Relaxed crystal structures

Ti3B3N (Cmcm), relaxed in r2SCAN:
{"group": "Cmcm", "cell": {"a": 3.179, "b": 27.505, "c": 3.015}, "sites": [["Ti", "4c", 0, 0.4523, 0.25], ["Ti", "4c", 0, 0.6404, 0.25], ["Ti", "4c", 0, 0.786, 0.25], ["B", "4c", 0, 0.016, 0.25], ["B", "4c", 0, 0.0798, 0.25], ["B", "4c", 0, 0.8867, 0.25], ["N", "4c", 0, 0.7125, 0.25]]}

Ta3B3N (Cmcm), relaxed in r2SCAN:
{"group": "Cmcm", "cell": {"a": 3.224, "b": 28.279, "c": 3.108}, "sites": [["Ta", "4c", 0, 0.4524, 0.25], ["Ta", "4c", 0, 0.6393, 0.25], ["Ta", "4c", 0, 0.7935, 0.25], ["B", "4c", 0, 0.0156, 0.25], ["B", "4c", 0, 0.0796, 0.25], ["B", "4c", 0, 0.8858, 0.25], ["N", "4c", 0, 0.7154, 0.25]]}

Zr3B3N (P-3m1), relaxed in r2SCAN:
{"group": "P-3m1", "cell": {"a": 3.2, "c": 18.644}, "sites": [["Zr", "2c", 0, 0, 0.0948], ["Zr", "2c", 0, 0, 0.2847], ["Zr", "2d", "1/3", "2/3", 0.4255], ["B", "2d", "1/3", "2/3", 0], ["B", "2d", "1/3", "2/3", 0.19], ["B", "2d", "1/3", "2/3", 0.8112], ["N", "2d", "1/3", "2/3", 0.6413]]}

Zr3B3N (R-3m), relaxed in r2SCAN:
{"group": "R-3m", "cell": {"a": 3.208, "c": 55.695}, "sites": [["Zr", "6c", 0, 0, 0.0318], ["Zr", "6c", 0, 0, 0.0948], ["Zr", "6c", 0, 0, 0.1909], ["B", "6c", 0, 0, 0.3333], ["B", "6c", 0, 0, 0.3964], ["B", "6c", 0, 0, 0.2698], ["N", "6c", 0, 0, 0.4534]]}

Hf3B3N (R-3m), relaxed in r2SCAN:
{"group": "R-3m", "cell": {"a": 3.165, "c": 54.726}, "sites": [["Hf", "6c", 0, 0, 0.0317], ["Hf", "6c", 0, 0, 0.0948], ["Hf", "6c", 0, 0, 0.1903], ["B", "6c", 0, 0, 0.3333], ["B", "6c", 0, 0, 0.3963], ["B", "6c", 0, 0, 0.2697], ["N", "6c", 0, 0, 0.4534]]}

Sc3B3N (P-3m1), relaxed in r2SCAN:
{"group": "P-3m1", "cell": {"a": 3.165, "c": 18.55}, "sites": [["Sc", "2c", 0, 0, 0.0949], ["Sc", "2c", 0, 0, 0.2845], ["Sc", "2d", "1/3", "2/3", 0.4197], ["B", "2d", "1/3", "2/3", -0.0001], ["B", "2d", "1/3", "2/3", 0.1904], ["B", "2d", "1/3", "2/3", 0.8114], ["N", "2d", "1/3", "2/3", 0.641]]}

Lu3B3N (P-3m1), relaxed in r2SCAN:
{"group": "P-3m1", "cell": {"a": 3.282, "c": 19.47}, "sites": [["Lu", "2c", 0, 0, 0.094], ["Lu", "2c", 0, 0, 0.2817], ["Lu", "2d", "1/3", "2/3", 0.4197], ["B", "2d", "1/3", "2/3", -0.0001], ["B", "2d", "1/3", "2/3", 0.1892], ["B", "2d", "1/3", "2/3", 0.8125], ["N", "2d", "1/3", "2/3", 0.6423]]}

Sc3B3N (P-3m1), relaxed in PBEsol:
{"group": "P-3m1", "cell": {"a": 3.138, "c": 18.454}, "sites": [["Sc", "2c", 0, 0, 0.0963], ["Sc", "2d", "1/3", "2/3", 0.2325], ["Sc", "2d", "1/3", "2/3", 0.4213], ["B", "2d", "1/3", "2/3", 0.0013], ["B", "2c", 0, 0, 0.3305], ["B", "2d", "1/3", "2/3", 0.6669], ["N", "2d", "1/3", "2/3", 0.834]]}

Sc3B3N (P-3m1), no spin, relaxed in r2SCAN:
{"group": "P-3m1", "cell": {"a": 3.159, "c": 18.631}, "sites": [["Sc", "2c", 0, 0, 0.0964], ["Sc", "2d", "1/3", "2/3", 0.2328], ["Sc", "2d", "1/3", "2/3", 0.422], ["B", "2d", "1/3", "2/3", 0.0016], ["B", "2c", 0, 0, 0.3307], ["B", "2d", "1/3", "2/3", 0.6662], ["N", "2d", "1/3", "2/3", 0.8337]]}

Sc3B3N (Cmcm), relaxed in PBEsol:
{"group": "Cmcm", "cell": {"a": 3.374, "b": 29.405, "c": 3.142}, "sites": [["Sc", "4c", 0, 0.4536, 0.25], ["Sc", "4c", 0, 0.6383, 0.25], ["Sc", "4c", 0, 0.7855, 0.25], ["B", "4c", 0, 0.0153, 0.25], ["B", "4c", 0, 0.0771, 0.25], ["B", "4c", 0, 0.8928, 0.25], ["N", "4c", 0, 0.712, 0.25]]}

Sc3B3N (C2/m), relaxed in PBEsol:
{"group": "C2/m", "cell": {"a": 5.429, "b": 9.408, "c": 6.394, "beta": 106.5}, "sites": [["Sc", "4i", 0.4164, 0, 0.214], ["Sc", "8j", 0.3993, 0.327, 0.214], ["B", "4i", 0.1648, 0, 0.4981], ["B", "8j", 0.1695, 0.334, 0.5064], ["N", "4g", 0, 0.3336, 0]]}

Sc3B3N (R-3m), relaxed in PBEsol:
{"group": "R-3m", "cell": {"a": 3.144, "c": 55.333}, "sites": [["Sc", "6c", 0, 0, 0.0314], ["Sc", "6c", 0, 0, 0.0944], ["Sc", "6c", 0, 0, 0.1941], ["B", "6c", 0, 0, 0.3333], ["B", "6c", 0, 0, 0.3958], ["B", "6c", 0, 0, 0.2704], ["N", "6c", 0, 0, 0.4522]]}

Zr3B3N (Cmcm), relaxed in PBEsol:
{"group": "Cmcm", "cell": {"a": 3.419, "b": 29.723, "c": 3.171}, "sites": [["Zr", "4c", 0, 0.4536, 0.25], ["Zr", "4c", 0, 0.6387, 0.25], ["Zr", "4c", 0, 0.7857, 0.25], ["B", "4c", 0, 0.0153, 0.25], ["B", "4c", 0, 0.0775, 0.25], ["B", "4c", 0, 0.8919, 0.25], ["N", "4c", 0, 0.7121, 0.25]]}

Zr3B3N (R3m), relaxed in r2SCAN:
{"group": "R3m", "cell": {"a": 3.195, "c": 56.111}, "sites": [["Zr", "3a", 0, 0, 0], ["Zr", "3a", 0, 0, 0.0624], ["Zr", "3a", 0, 0, 0.1255], ["Zr", "3a", 0, 0, 0.1879], ["Zr", "3a", 0, 0, 0.9038], ["Zr", "3a", 0, 0, 0.6176], ["B", "3a", 0, 0, 0.6974], ["B", "3a", 0, 0, 0.364], ["B", "3a", 0, 0, 0.7606], ["B", "3a", 0, 0, 0.4272], ["B", "3a", 0, 0, 0.8239], ["B", "3a", 0, 0, 0.4899], ["N", "3a", 0, 0, 0.547], ["N", "3a", 0, 0, 0.26]]}
